Relaxed structures from a DFT study of Hf(NEtMe)4 adsorbed on TiN(111), with a full layer of O in the places of the next N, and H on one O in three

They can include metastable forms and reference structures, such as a clean host or a free molecule. Learned potentials proposed many of the starting structures, and made any amorphous part.

A slab (C12H39HfN67O42Ti84), relaxed in r2SCAN+rVV10 with the first 84 atoms held:
245
Lattice="13.6884 0 0 -6.8442 11.8545 0 0 0 34" pbc="T T F"
O 4.563 0 5
O 1.629 0.565 5
O 12.385 1.129 5
O 9.452 1.694 5
O 6.518 2.258 5
O 3.585 2.822 5
O 0.652 3.387 5
O -2.281 3.951 5
O 8.474 4.516 5
O 5.541 5.08 5
O 2.607 5.645 5
O -0.326 6.21 5
O -3.259 6.774 5
O 7.496 7.338 5
O 4.563 7.903 5
O 1.63 8.467 5
O -1.304 9.032 5
O -4.237 9.597 5
O 6.518 10.161 5
O 3.585 10.726 5
O 0.652 11.29 5
Ti 9.126 0 5.95
Ti 6.192 0.565 5.95
Ti 3.259 1.129 5.95
Ti 0.326 1.694 5.95
Ti 11.081 2.258 5.95
Ti 8.148 2.822 5.95
Ti 5.215 3.387 5.95
Ti 2.281 3.951 5.95
Ti -0.652 4.516 5.95
Ti 10.103 5.08 5.95
Ti 7.17 5.645 5.95
Ti 4.237 6.21 5.95
Ti 1.304 6.774 5.95
Ti -1.63 7.338 5.95
Ti -4.563 7.903 5.95
Ti 6.192 8.467 5.95
Ti 3.259 9.032 5.95
Ti 0.326 9.597 5.95
Ti -2.607 10.161 5.95
Ti -5.541 10.726 5.95
Ti 5.215 11.29 5.95
N 0 0 7.17
N 10.755 0.565 7.17
N 7.822 1.129 7.17
N 4.889 1.694 7.17
N 1.956 2.258 7.17
N -0.978 2.822 7.17
N 9.777 3.387 7.17
N 6.844 3.951 7.17
N 3.911 4.516 7.17
N 0.978 5.08 7.17
N -1.956 5.645 7.17
N 8.8 6.21 7.17
N 5.867 6.774 7.17
N 2.933 7.338 7.17
N 0 7.903 7.17
N -2.933 8.467 7.17
N 7.822 9.032 7.17
N 4.889 9.597 7.17
N 1.956 10.161 7.17
N -0.978 10.726 7.17
N -3.911 11.29 7.17
Ti 4.563 0 8.389
Ti 1.629 0.565 8.389
Ti 12.385 1.129 8.389
Ti 9.452 1.694 8.389
Ti 6.518 2.258 8.389
Ti 3.585 2.822 8.389
Ti 0.652 3.387 8.389
Ti -2.281 3.951 8.389
Ti 8.474 4.516 8.389
Ti 5.541 5.08 8.389
Ti 2.607 5.645 8.389
Ti -0.326 6.21 8.389
Ti -3.259 6.774 8.389
Ti 7.496 7.338 8.389
Ti 4.563 7.903 8.389
Ti 1.63 8.467 8.389
Ti -1.304 9.032 8.389
Ti -4.237 9.597 8.389
Ti 6.518 10.161 8.389
Ti 3.585 10.726 8.389
Ti 0.652 11.29 8.389
N 9.126 0.002 9.614
N 6.199 0.564 9.614
N 3.261 1.126 9.609
N 0.324 1.695 9.613
N 11.087 2.259 9.614
N 8.15 2.818 9.613
N 5.214 3.389 9.613
N 2.29 3.952 9.613
N -0.651 4.512 9.613
N 10.101 5.082 9.613
N 7.177 5.644 9.614
N 4.241 6.209 9.611
N 1.305 6.773 9.61
N -1.623 7.339 9.613
N -4.561 7.899 9.614
N 6.191 8.47 9.614
N 3.263 9.033 9.611
N 0.328 9.591 9.613
N -2.607 10.162 9.611
N -5.535 10.725 9.61
N 5.216 11.286 9.613
Ti 10.762 0.564 10.838
Ti 4.895 1.697 10.828
Ti 1.962 2.262 10.83
Ti 9.783 3.385 10.836
Ti 6.849 3.948 10.838
Ti 3.92 4.523 10.845
Ti 0.982 5.076 10.833
Ti -1.955 5.644 10.837
Ti 5.875 6.77 10.838
Ti 2.938 7.338 10.834
Ti 0.011 7.896 10.846
Ti -2.922 8.462 10.833
Ti 7.82 9.029 10.831
Ti 4.887 9.595 10.847
Ti 1.961 10.16 10.837
Ti -0.968 10.718 10.832
Ti 6.845 11.849 10.832
Ti 7.825 1.128 10.857
Ti -0.972 2.821 10.856
Ti 8.806 6.211 10.858
Ti -3.906 11.289 10.851
N 1.639 0.558 12.055
N 12.39 1.139 12.069
N 9.443 1.688 12.07
N 6.532 2.249 12.068
N 3.588 2.82 12.068
N 0.644 3.383 12.065
N -2.268 3.941 12.071
N 8.48 4.527 12.073
N 5.531 5.073 12.068
N 2.624 5.63 12.063
N -0.322 6.222 12.065
N -3.266 6.768 12.069
N 7.508 7.328 12.069
N 4.572 7.916 12.067
N 1.62 8.464 12.063
N -1.3 9.031 12.073
N -4.23 9.602 12.057
N 6.523 10.161 12.072
N 3.604 10.714 12.069
N 0.659 11.3 12.068
N -2.285 11.85 12.055
Ti 6.117 0.536 13.239
Ti 0.39 1.64 13.236
Ti 5.273 3.326 13.24
Ti 2.207 3.917 13.244
Ti -0.629 4.6 13.249
Ti 4.256 6.29 13.245
Ti 1.374 6.719 13.231
Ti -1.709 7.32 13.245
Ti -4.544 7.981 13.239
Ti 6.265 8.42 13.245
Ti 3.182 9.003 13.248
Ti 0.34 9.676 13.241
Ti 5.244 11.368 13.25
Ti 2.35 11.795 13.246
Ti 3.261 1.137 13.279
Ti 11.003 2.228 13.253
Ti 8.166 2.904 13.252
Ti 10.172 5.027 13.25
Ti 7.089 5.617 13.252
Ti -2.596 10.153 13.286
Ti -5.548 10.722 13.279
O 10.766 0.559 14.276
O 4.881 1.688 14.271
O 1.966 2.256 14.269
O 9.784 3.385 14.278
O 6.843 3.942 14.283
O 0.989 5.078 14.272
O -1.947 5.649 14.281
O 5.873 6.777 14.277
O 2.939 7.334 14.274
O -2.927 8.471 14.29
O 7.827 9.037 14.273
O 1.958 10.157 14.281
O -0.975 10.728 14.282
O -3.9 11.285 14.301
O -6.828 11.852 14.287
O 7.83 1.122 14.379
O -0.972 2.822 14.381
O 3.916 4.515 14.38
O 8.803 6.208 14.384
O 0.02 7.887 14.368
O 4.893 9.593 14.383
H 7.854 1.111 15.34
H -0.989 2.833 15.342
H 3.915 4.545 15.341
H 8.8 6.192 15.346
H 0.08 7.802 15.323
H 4.866 9.58 15.344
H -1.005 9.398 16.049
H -3.918 11.267 16.031
H -4.47 8.763 16.328
H 1.326 1.095 16.364
H -6.075 10.71 16.359
H 5.183 1.085 16.547
H 6.3 2.4 16.479
H -1.638 7.057 16.61
H 2.96 1.634 16.728
H -2.49 9.325 16.918
C -1.4 9.161 17.041
H 0.977 10.357 17.031
N -4.215 11.412 17.027
C 2.161 0.969 17.056
C 5.955 1.6 17.137
H 7.743 8.443 17.219
C -5.03 9.038 17.224
C -5.397 10.507 17.195
H 6.776 0.899 17.313
C -1.204 7.69 17.389
H -0.142 7.442 17.48
N -0.875 10.123 18.01
C 0.568 10.197 18.04
H 1.85 1.238 18.069
H -4.454 8.779 18.117
H -5.906 10.803 18.117
H 4.711 2.966 18.251
H -1.68 7.438 18.339
C 5.44 2.162 18.45
H 1.018 9.279 18.435
Hf -2.483 11.188 18.492
H 0.885 11.02 18.684
H 6.273 2.636 18.99
N 4.836 1.136 19.287
H -4.787 11.692 19.995
N -3.276 10.224 20.06
H -2.03 8.585 20.228
H -5.352 10.081 20.463
C 4.554 1.637 20.617
H 3.838 2.473 20.591
C -4.518 10.79 20.559
H -3.665 8.315 20.835
C -2.842 9.046 20.793
H 5.467 2.01 21.101
H 4.139 0.851 21.248
H -4.452 11.093 21.611
C -2.352 9.347 22.206
H -1.523 10.057 22.174
H -2.004 8.432 22.689
H -3.14 9.768 22.832

A slab (C12H39HfN67O42Ti84), relaxed in r2SCAN+rVV10 with the first 84 atoms held:
245
Lattice="13.6884 0 0 -6.8442 11.8545 0 0 0 34" pbc="T T F"
O 4.563 0 5
O 1.629 0.565 5
O 12.385 1.129 5
O 9.452 1.694 5
O 6.518 2.258 5
O 3.585 2.822 5
O 0.652 3.387 5
O -2.281 3.951 5
O 8.474 4.516 5
O 5.541 5.08 5
O 2.607 5.645 5
O -0.326 6.21 5
O -3.259 6.774 5
O 7.496 7.338 5
O 4.563 7.903 5
O 1.63 8.467 5
O -1.304 9.032 5
O -4.237 9.597 5
O 6.518 10.161 5
O 3.585 10.726 5
O 0.652 11.29 5
Ti 9.126 0 5.95
Ti 6.192 0.565 5.95
Ti 3.259 1.129 5.95
Ti 0.326 1.694 5.95
Ti 11.081 2.258 5.95
Ti 8.148 2.822 5.95
Ti 5.215 3.387 5.95
Ti 2.281 3.951 5.95
Ti -0.652 4.516 5.95
Ti 10.103 5.08 5.95
Ti 7.17 5.645 5.95
Ti 4.237 6.21 5.95
Ti 1.304 6.774 5.95
Ti -1.63 7.338 5.95
Ti -4.563 7.903 5.95
Ti 6.192 8.467 5.95
Ti 3.259 9.032 5.95
Ti 0.326 9.597 5.95
Ti -2.607 10.161 5.95
Ti -5.541 10.726 5.95
Ti 5.215 11.29 5.95
N 0 0 7.17
N 10.755 0.565 7.17
N 7.822 1.129 7.17
N 4.889 1.694 7.17
N 1.956 2.258 7.17
N -0.978 2.822 7.17
N 9.777 3.387 7.17
N 6.844 3.951 7.17
N 3.911 4.516 7.17
N 0.978 5.08 7.17
N -1.956 5.645 7.17
N 8.8 6.21 7.17
N 5.867 6.774 7.17
N 2.933 7.338 7.17
N 0 7.903 7.17
N -2.933 8.467 7.17
N 7.822 9.032 7.17
N 4.889 9.597 7.17
N 1.956 10.161 7.17
N -0.978 10.726 7.17
N -3.911 11.29 7.17
Ti 4.563 0 8.389
Ti 1.629 0.565 8.389
Ti 12.385 1.129 8.389
Ti 9.452 1.694 8.389
Ti 6.518 2.258 8.389
Ti 3.585 2.822 8.389
Ti 0.652 3.387 8.389
Ti -2.281 3.951 8.389
Ti 8.474 4.516 8.389
Ti 5.541 5.08 8.389
Ti 2.607 5.645 8.389
Ti -0.326 6.21 8.389
Ti -3.259 6.774 8.389
Ti 7.496 7.338 8.389
Ti 4.563 7.903 8.389
Ti 1.63 8.467 8.389
Ti -1.304 9.032 8.389
Ti -4.237 9.597 8.389
Ti 6.518 10.161 8.389
Ti 3.585 10.726 8.389
Ti 0.652 11.29 8.389
N 9.125 0.001 9.613
N 6.2 0.564 9.612
N 3.261 1.124 9.611
N 0.324 1.694 9.612
N 11.088 2.258 9.613
N 8.151 2.818 9.612
N 5.213 3.388 9.612
N 2.289 3.952 9.612
N -0.65 4.512 9.612
N 10.103 5.082 9.613
N 7.177 5.645 9.613
N 4.239 6.207 9.611
N 1.303 6.776 9.613
N -1.623 7.34 9.614
N -4.561 7.899 9.613
N 6.192 8.469 9.614
N 3.266 9.032 9.613
N 0.327 9.592 9.613
N -2.608 10.162 9.613
N -5.534 10.725 9.613
N 5.217 11.285 9.612
Ti 10.762 0.562 10.833
Ti 4.895 1.689 10.832
Ti 1.96 2.257 10.831
Ti 9.783 3.384 10.834
Ti 6.85 3.949 10.834
Ti 3.918 4.519 10.846
Ti 0.982 5.078 10.834
Ti -1.951 5.644 10.835
Ti 5.872 6.77 10.834
Ti 2.939 7.336 10.836
Ti -2.926 8.466 10.837
Ti 7.827 9.032 10.837
Ti 1.961 10.156 10.834
Ti -0.974 10.723 10.836
Ti -6.839 11.848 10.834
Ti 7.828 1.128 10.851
Ti -0.973 2.821 10.851
Ti 8.805 6.208 10.852
Ti 0.007 7.901 10.851
Ti 4.892 9.595 10.851
Ti -3.906 11.287 10.852
N 1.642 0.553 12.063
N 12.391 1.138 12.066
N 9.444 1.687 12.066
N 6.533 2.247 12.065
N 3.591 2.829 12.062
N 0.644 3.382 12.064
N -2.268 3.94 12.068
N 8.48 4.526 12.068
N 5.532 5.075 12.066
N 2.621 5.634 12.066
N -0.32 6.22 12.069
N -3.267 6.768 12.067
N 7.509 7.327 12.068
N 4.57 7.913 12.068
N 1.62 8.463 12.068
N -1.295 9.026 12.072
N -4.231 9.607 12.07
N 6.517 10.157 12.072
N 3.602 10.713 12.067
N 0.659 11.299 12.067
N -2.287 11.85 12.064
Ti 6.12 0.537 13.248
Ti 0.389 1.639 13.239
Ti 8.166 2.901 13.249
Ti 5.275 3.332 13.239
Ti 2.21 3.924 13.244
Ti 10.17 5.025 13.248
Ti 1.369 6.72 13.246
Ti -4.543 7.98 13.25
Ti 6.257 8.412 13.245
Ti 2.35 11.797 13.242
Ti 3.276 1.184 13.256
Ti 11.005 2.228 13.25
Ti -0.632 4.593 13.25
Ti 7.094 5.616 13.25
Ti 4.255 6.286 13.252
Ti -1.706 7.312 13.252
Ti 3.184 9.002 13.251
Ti 0.341 9.677 13.253
Ti -2.562 10.129 13.258
Ti -5.593 10.71 13.268
Ti 5.239 11.367 13.252
O 1.965 2.252 14.245
O 0.007 0.002 14.276
O 10.764 0.56 14.269
O 4.89 1.693 14.261
O 9.784 3.383 14.27
O 6.846 3.944 14.275
O 0.987 5.072 14.272
O -1.948 5.642 14.271
O 5.873 6.769 14.272
O 2.94 7.334 14.271
O -2.928 8.46 14.269
O 7.827 9.022 14.265
O 1.962 10.158 14.269
O -0.968 10.727 14.275
O 7.84 1.121 14.372
O -0.972 2.817 14.381
O 3.916 4.509 14.376
O 8.805 6.204 14.382
O 0.005 7.9 14.384
O 4.895 9.592 14.383
O -3.905 11.309 14.404
H 7.868 1.113 15.334
H -0.978 2.798 15.344
H 3.952 4.503 15.34
H 8.809 6.195 15.344
H 0.017 7.888 15.346
H 4.891 9.586 15.345
H -3.889 11.391 15.424
H -2.575 9.864 16.082
H 6.344 2.272 16.28
H -5.337 9.796 16.318
H 1.058 3.441 16.423
H 5.98 0.576 16.555
H 2.544 2.593 16.729
H 5.647 4.28 16.678
H 1.019 1.704 16.757
C 1.491 2.65 17.038
H -5.988 11.291 16.974
C 6.202 1.518 17.064
C -2.787 10.169 17.111
C -5.231 10.52 17.133
N -3.903 11.141 17.141
H 3.986 4.37 17.338
H -1.873 10.696 17.439
H 7.153 1.406 17.613
C 5.052 4.36 17.591
H -3.781 8.305 17.594
H -2.045 8.304 17.872
N 5.129 1.883 17.967
C -2.949 8.913 17.952
H 5.287 5.321 18.055
H -5.465 10.002 18.072
Hf 3.534 0.763 18.528
C 1.352 2.947 18.516
C 5.336 3.204 18.551
H 1.674 3.984 18.716
H 0.289 2.904 18.806
H 6.374 3.282 18.912
H -3.111 9.145 19.005
H -0.17 11.405 19.23
N 2.13 2.027 19.322
H 4.693 3.31 19.431
H 6.516 1.022 20.189
N -2.759 11.57 20.176
C -0.292 11.788 20.246
H -4.839 11.185 20.251
C 1.97 2.322 20.733
H -3.831 9.854 20.839
C -3.918 10.949 20.799
H 0.587 11.499 20.824
H 2.228 3.37 20.95
C -1.546 11.23 20.889
H -1.461 10.132 20.955
H 0.932 2.172 21.066
H 2.618 1.691 21.341
H -4.064 11.302 21.831
H -1.616 11.584 21.931

A slab (C12H39HfN67O42Ti84), relaxed in r2SCAN+rVV10 with the first 84 atoms held:
245
Lattice="13.6884 0 0 -6.8442 11.8545 0 0 0 34" pbc="T T F"
O 4.563 0 5
O 1.629 0.565 5
O 12.385 1.129 5
O 9.452 1.694 5
O 6.518 2.258 5
O 3.585 2.822 5
O 0.652 3.387 5
O -2.281 3.951 5
O 8.474 4.516 5
O 5.541 5.08 5
O 2.607 5.645 5
O -0.326 6.21 5
O -3.259 6.774 5
O 7.496 7.338 5
O 4.563 7.903 5
O 1.63 8.467 5
O -1.304 9.032 5
O -4.237 9.597 5
O 6.518 10.161 5
O 3.585 10.726 5
O 0.652 11.29 5
Ti 9.126 0 5.95
Ti 6.192 0.565 5.95
Ti 3.259 1.129 5.95
Ti 0.326 1.694 5.95
Ti 11.081 2.258 5.95
Ti 8.148 2.822 5.95
Ti 5.215 3.387 5.95
Ti 2.281 3.951 5.95
Ti -0.652 4.516 5.95
Ti 10.103 5.08 5.95
Ti 7.17 5.645 5.95
Ti 4.237 6.21 5.95
Ti 1.304 6.774 5.95
Ti -1.63 7.338 5.95
Ti -4.563 7.903 5.95
Ti 6.192 8.467 5.95
Ti 3.259 9.032 5.95
Ti 0.326 9.597 5.95
Ti -2.607 10.161 5.95
Ti -5.541 10.726 5.95
Ti 5.215 11.29 5.95
N 0 0 7.17
N 10.755 0.565 7.17
N 7.822 1.129 7.17
N 4.889 1.694 7.17
N 1.956 2.258 7.17
N -0.978 2.822 7.17
N 9.777 3.387 7.17
N 6.844 3.951 7.17
N 3.911 4.516 7.17
N 0.978 5.08 7.17
N -1.956 5.645 7.17
N 8.8 6.21 7.17
N 5.867 6.774 7.17
N 2.933 7.338 7.17
N 0 7.903 7.17
N -2.933 8.467 7.17
N 7.822 9.032 7.17
N 4.889 9.597 7.17
N 1.956 10.161 7.17
N -0.978 10.726 7.17
N -3.911 11.29 7.17
Ti 4.563 0 8.389
Ti 1.629 0.565 8.389
Ti 12.385 1.129 8.389
Ti 9.452 1.694 8.389
Ti 6.518 2.258 8.389
Ti 3.585 2.822 8.389
Ti 0.652 3.387 8.389
Ti -2.281 3.951 8.389
Ti 8.474 4.516 8.389
Ti 5.541 5.08 8.389
Ti 2.607 5.645 8.389
Ti -0.326 6.21 8.389
Ti -3.259 6.774 8.389
Ti 7.496 7.338 8.389
Ti 4.563 7.903 8.389
Ti 1.63 8.467 8.389
Ti -1.304 9.032 8.389
Ti -4.237 9.597 8.389
Ti 6.518 10.161 8.389
Ti 3.585 10.726 8.389
Ti 0.652 11.29 8.389
N 9.124 0.001 9.613
N 6.199 0.565 9.613
N 3.261 1.125 9.612
N 0.325 1.694 9.613
N 11.088 2.258 9.613
N 8.15 2.818 9.612
N 5.214 3.389 9.614
N 2.289 3.951 9.613
N -0.649 4.511 9.611
N 10.102 5.082 9.612
N 7.177 5.644 9.613
N 4.24 6.205 9.613
N 1.303 6.775 9.613
N -1.622 7.339 9.612
N -4.561 7.898 9.611
N 6.191 8.468 9.613
N 3.266 9.032 9.613
N 0.328 9.593 9.612
N -2.609 10.163 9.612
N -5.534 10.725 9.613
N 5.217 11.286 9.612
Ti 10.759 0.563 10.834
Ti 4.894 1.689 10.835
Ti 1.96 2.256 10.837
Ti 9.783 3.384 10.834
Ti 6.849 3.95 10.835
Ti 3.915 4.514 10.85
Ti 0.985 5.077 10.834
Ti -1.95 5.642 10.83
Ti 5.874 6.769 10.837
Ti 2.939 7.336 10.835
Ti 0.007 7.902 10.849
Ti -2.928 8.465 10.83
Ti 7.827 9.029 10.834
Ti 1.96 10.157 10.835
Ti -0.973 10.724 10.835
Ti -3.905 11.291 10.849
Ti -6.84 11.851 10.835
Ti 7.827 1.127 10.851
Ti -0.972 2.821 10.851
Ti 8.804 6.208 10.851
Ti 4.894 9.595 10.851
N 1.642 0.555 12.069
N 12.391 1.139 12.069
N 9.444 1.686 12.066
N 6.53 2.246 12.066
N 3.591 2.832 12.069
N 0.643 3.38 12.068
N -2.269 3.942 12.066
N 8.479 4.527 12.069
N 5.538 5.075 12.071
N 2.622 5.633 12.069
N -0.319 6.219 12.064
N -3.266 6.769 12.062
N 7.511 7.325 12.069
N 4.568 7.911 12.067
N 1.621 8.461 12.068
N -1.289 9.023 12.065
N -4.231 9.604 12.065
N 6.51 10.156 12.065
N 3.598 10.715 12.068
N 0.658 11.299 12.069
N -2.291 11.849 12.067
Ti 11.008 2.23 13.249
Ti 8.166 2.896 13.244
Ti 5.28 3.332 13.247
Ti -0.633 4.592 13.247
Ti 10.162 5.033 13.246
Ti 1.369 6.72 13.246
Ti -1.702 7.312 13.243
Ti 6.254 8.416 13.237
Ti -2.544 10.108 13.244
Ti -5.614 10.698 13.246
Ti 2.346 11.8 13.249
Ti 6.117 0.535 13.252
Ti 3.277 1.204 13.253
Ti 0.39 1.64 13.253
Ti 2.205 3.923 13.253
Ti 7.106 5.62 13.269
Ti 4.257 6.286 13.252
Ti -4.548 7.971 13.256
Ti 3.185 9.003 13.252
Ti 0.345 9.673 13.253
Ti 5.233 11.366 13.254
O 10.761 0.563 14.27
O 4.896 1.69 14.27
O 1.962 2.254 14.271
O 9.781 3.383 14.261
O 6.848 3.942 14.265
O 0.983 5.078 14.269
O -1.946 5.649 14.26
O 5.872 6.768 14.271
O 2.941 7.334 14.271
O -2.927 8.463 14.254
O 7.832 9.028 14.262
O 1.963 10.157 14.27
O -0.974 10.718 14.272
O -6.837 11.848 14.271
O 7.827 1.126 14.383
O -0.978 2.824 14.385
O 3.916 4.511 14.383
O 8.828 6.21 14.407
O 0.005 7.895 14.382
O 4.892 9.593 14.376
O -3.907 11.282 14.384
H 7.827 1.125 15.346
H -1.003 2.844 15.348
H 3.913 4.501 15.346
H 0.003 7.869 15.344
H 4.878 9.58 15.341
H -3.918 11.273 15.348
H 8.935 6.204 15.377
H 6.585 8.194 16.139
H 8.487 4.139 16.282
H -5.866 10.361 16.432
H -2.164 4.916 16.463
H 10.578 3.436 16.601
H -1.605 8.986 16.57
H 7.235 5.257 16.79
H -2.341 7.41 16.898
H -3.313 8.881 16.889
C 8.109 4.702 17.143
H 4.331 8.407 17.133
C 11.135 4.181 17.171
C 6.485 8.216 17.231
C -2.342 8.466 17.184
H 5.179 9.961 17.298
H 6.407 7.161 17.542
C -5.785 10.18 17.514
C 5.178 8.911 17.609
H -1.712 3.682 17.664
N 9.105 5.6 17.708
N 7.685 8.785 17.831
H 7.759 3.962 17.882
H -4.79 10.483 17.853
H 7.183 10.844 18.009
C 10.256 4.853 18.224
C -2.067 8.665 18.664
H 5.013 8.901 18.688
H -2.803 5.539 18.808
Hf 8.806 7.384 18.759
H 9.904 4.079 18.931
H -1.127 8.151 18.933
H -1.886 9.736 18.862
N -3.154 8.194 19.499
H 7.184 4.219 20.088
N 7.754 6.9 20.42
H 6.357 8.445 20.518
H 9.247 5.481 20.758
C -2.839 8.359 20.904
H 5.691 6.867 20.958
C 6.584 7.504 21.019
C 7.361 4.523 21.122
H -2.623 9.411 21.146
C 8.261 5.755 21.161
H -1.951 7.775 21.193
H -3.675 8.038 21.527
H 6.395 4.719 21.589
H 7.825 3.689 21.654
H 6.755 7.723 22.084
H 8.44 6.044 22.21

A slab (C12H39HfN67O42Ti84), relaxed in r2SCAN+rVV10 with the first 84 atoms held:
245
Lattice="13.6884 0 0 -6.8442 11.8545 0 0 0 34" pbc="T T F"
O 4.563 0 5
O 1.629 0.565 5
O 12.385 1.129 5
O 9.452 1.694 5
O 6.518 2.258 5
O 3.585 2.822 5
O 0.652 3.387 5
O -2.281 3.951 5
O 8.474 4.516 5
O 5.541 5.08 5
O 2.607 5.645 5
O -0.326 6.21 5
O -3.259 6.774 5
O 7.496 7.338 5
O 4.563 7.903 5
O 1.63 8.467 5
O -1.304 9.032 5
O -4.237 9.597 5
O 6.518 10.161 5
O 3.585 10.726 5
O 0.652 11.29 5
Ti 9.126 0 5.95
Ti 6.192 0.565 5.95
Ti 3.259 1.129 5.95
Ti 0.326 1.694 5.95
Ti 11.081 2.258 5.95
Ti 8.148 2.822 5.95
Ti 5.215 3.387 5.95
Ti 2.281 3.951 5.95
Ti -0.652 4.516 5.95
Ti 10.103 5.08 5.95
Ti 7.17 5.645 5.95
Ti 4.237 6.21 5.95
Ti 1.304 6.774 5.95
Ti -1.63 7.338 5.95
Ti -4.563 7.903 5.95
Ti 6.192 8.467 5.95
Ti 3.259 9.032 5.95
Ti 0.326 9.597 5.95
Ti -2.607 10.161 5.95
Ti -5.541 10.726 5.95
Ti 5.215 11.29 5.95
N 0 0 7.17
N 10.755 0.565 7.17
N 7.822 1.129 7.17
N 4.889 1.694 7.17
N 1.956 2.258 7.17
N -0.978 2.822 7.17
N 9.777 3.387 7.17
N 6.844 3.951 7.17
N 3.911 4.516 7.17
N 0.978 5.08 7.17
N -1.956 5.645 7.17
N 8.8 6.21 7.17
N 5.867 6.774 7.17
N 2.933 7.338 7.17
N 0 7.903 7.17
N -2.933 8.467 7.17
N 7.822 9.032 7.17
N 4.889 9.597 7.17
N 1.956 10.161 7.17
N -0.978 10.726 7.17
N -3.911 11.29 7.17
Ti 4.563 0 8.389
Ti 1.629 0.565 8.389
Ti 12.385 1.129 8.389
Ti 9.452 1.694 8.389
Ti 6.518 2.258 8.389
Ti 3.585 2.822 8.389
Ti 0.652 3.387 8.389
Ti -2.281 3.951 8.389
Ti 8.474 4.516 8.389
Ti 5.541 5.08 8.389
Ti 2.607 5.645 8.389
Ti -0.326 6.21 8.389
Ti -3.259 6.774 8.389
Ti 7.496 7.338 8.389
Ti 4.563 7.903 8.389
Ti 1.63 8.467 8.389
Ti -1.304 9.032 8.389
Ti -4.237 9.597 8.389
Ti 6.518 10.161 8.389
Ti 3.585 10.726 8.389
Ti 0.652 11.29 8.389
N 9.124 0.002 9.612
N 6.199 0.564 9.613
N 3.262 1.125 9.613
N 0.325 1.695 9.612
N 11.088 2.258 9.612
N 8.149 2.818 9.611
N 5.213 3.388 9.613
N 2.288 3.952 9.613
N -0.649 4.512 9.612
N 10.102 5.082 9.612
N 7.177 5.644 9.613
N 4.238 6.205 9.612
N 1.302 6.775 9.613
N -1.622 7.339 9.613
N -4.56 7.9 9.611
N 6.192 8.468 9.612
N 3.265 9.033 9.614
N 0.328 9.592 9.613
N -2.608 10.163 9.614
N -5.534 10.725 9.612
N 5.217 11.285 9.612
Ti 10.761 0.56 10.831
Ti 4.895 1.689 10.837
Ti 1.96 2.256 10.834
Ti 9.782 3.385 10.829
Ti 6.849 3.95 10.835
Ti 0.983 5.077 10.835
Ti -1.951 5.644 10.833
Ti 8.806 6.213 10.848
Ti 5.872 6.769 10.833
Ti 2.936 7.337 10.834
Ti -2.926 8.463 10.835
Ti 7.826 9.031 10.835
Ti 4.896 9.593 10.849
Ti 1.962 10.16 10.838
Ti -0.973 10.725 10.836
Ti -3.908 11.288 10.849
Ti -6.838 11.851 10.834
Ti 7.825 1.127 10.851
Ti -0.972 2.822 10.85
Ti 3.915 4.514 10.852
Ti 0.006 7.903 10.853
N 1.644 0.552 12.068
N 12.391 1.137 12.063
N 9.445 1.688 12.061
N 6.531 2.248 12.067
N 3.59 2.832 12.068
N 0.643 3.382 12.067
N -2.267 3.942 12.063
N 8.477 4.522 12.065
N 5.532 5.074 12.067
N 2.62 5.634 12.069
N -0.32 6.219 12.069
N -3.268 6.769 12.066
N 7.511 7.325 12.066
N 4.568 7.913 12.067
N 1.622 8.461 12.067
N -1.291 9.022 12.068
N -4.23 9.607 12.069
N 6.509 10.155 12.066
N 3.594 10.717 12.069
N 0.659 11.301 12.069
N -2.283 11.851 12.072
Ti 3.278 1.205 13.249
Ti 0.388 1.639 13.244
Ti 11.009 2.23 13.242
Ti 5.279 3.335 13.245
Ti 10.165 5.026 13.235
Ti 1.369 6.719 13.248
Ti -4.545 7.98 13.25
Ti 6.259 8.412 13.243
Ti 0.345 9.671 13.245
Ti -2.539 10.109 13.249
Ti 5.228 11.365 13.243
Ti 6.145 0.545 13.264
Ti 8.159 2.876 13.26
Ti 2.204 3.921 13.253
Ti -0.635 4.593 13.254
Ti 7.096 5.613 13.251
Ti 4.257 6.287 13.25
Ti -1.707 7.31 13.252
Ti 3.182 9.006 13.251
Ti -5.619 10.697 13.252
Ti 2.33 11.819 13.263
O 9.785 3.38 14.245
O 10.762 0.571 14.263
O 4.889 1.69 14.265
O 1.96 2.252 14.271
O 6.853 3.948 14.274
O 0.983 5.077 14.271
O -1.955 5.639 14.272
O 5.875 6.77 14.269
O 2.94 7.336 14.27
O -2.927 8.466 14.271
O 7.827 9.028 14.27
O 1.965 10.16 14.274
O -0.974 10.721 14.271
O -6.842 11.852 14.275
O 7.847 1.141 14.403
O -0.976 2.817 14.377
O 3.916 4.512 14.382
O 8.805 6.204 14.381
O 0.005 7.899 14.383
O 4.897 9.583 14.373
O -3.907 11.286 14.383
H -0.96 2.779 15.341
H 3.917 4.512 15.345
H 8.803 6.2 15.343
H 0.007 7.891 15.345
H 4.916 9.561 15.335
H -3.912 11.276 15.345
H 7.923 1.185 15.43
H 0.477 11.132 16.032
H 5.82 1.686 16.284
H 5.165 11.459 16.317
H 10.389 4.758 16.444
H 3.502 10.939 16.54
H -0.322 1.219 16.706
H 10.351 3.047 16.741
H 8.839 3.957 16.742
H 6.789 2.962 17.005
C 9.889 3.996 17.045
N 7.692 1.074 17.107
C 6.492 1.917 17.117
C 4.415 11.21 17.077
C 0.574 11.472 17.067
H -1.078 2.706 17.353
H 1.471 10.95 17.448
H -1.558 11.397 17.437
C -0.557 1.779 17.615
H 4.772 10.328 17.636
H -0.705 9.896 17.767
C -0.636 10.983 17.848
N 11.023 0.47 17.973
H 5.915 1.825 18.047
H 0.389 2.054 18.086
Hf 9.245 1.28 18.52
C 10.054 4.258 18.527
C 12.262 0.959 18.57
H -2.576 4.484 18.748
H 9.491 5.163 18.809
H 12.847 0.103 18.944
H -0.574 11.244 18.905
H 2.95 9.816 19.238
N 9.617 3.128 19.324
H 12.019 1.575 19.443
N 8.586 0.273 20.154
H 7.195 1.868 20.202
H 4.109 10.711 20.221
C 3.192 10.12 20.259
C 9.751 3.418 20.738
H 6.55 0.321 20.773
C 7.449 0.953 20.754
H 3.383 9.219 20.843
H 1.155 10.274 20.921
C 2.055 10.911 20.874
H 10.782 3.714 20.986
H 9.097 4.247 21.047
H 9.504 2.545 21.342
H 7.657 1.256 21.791
H 2.299 11.154 21.922
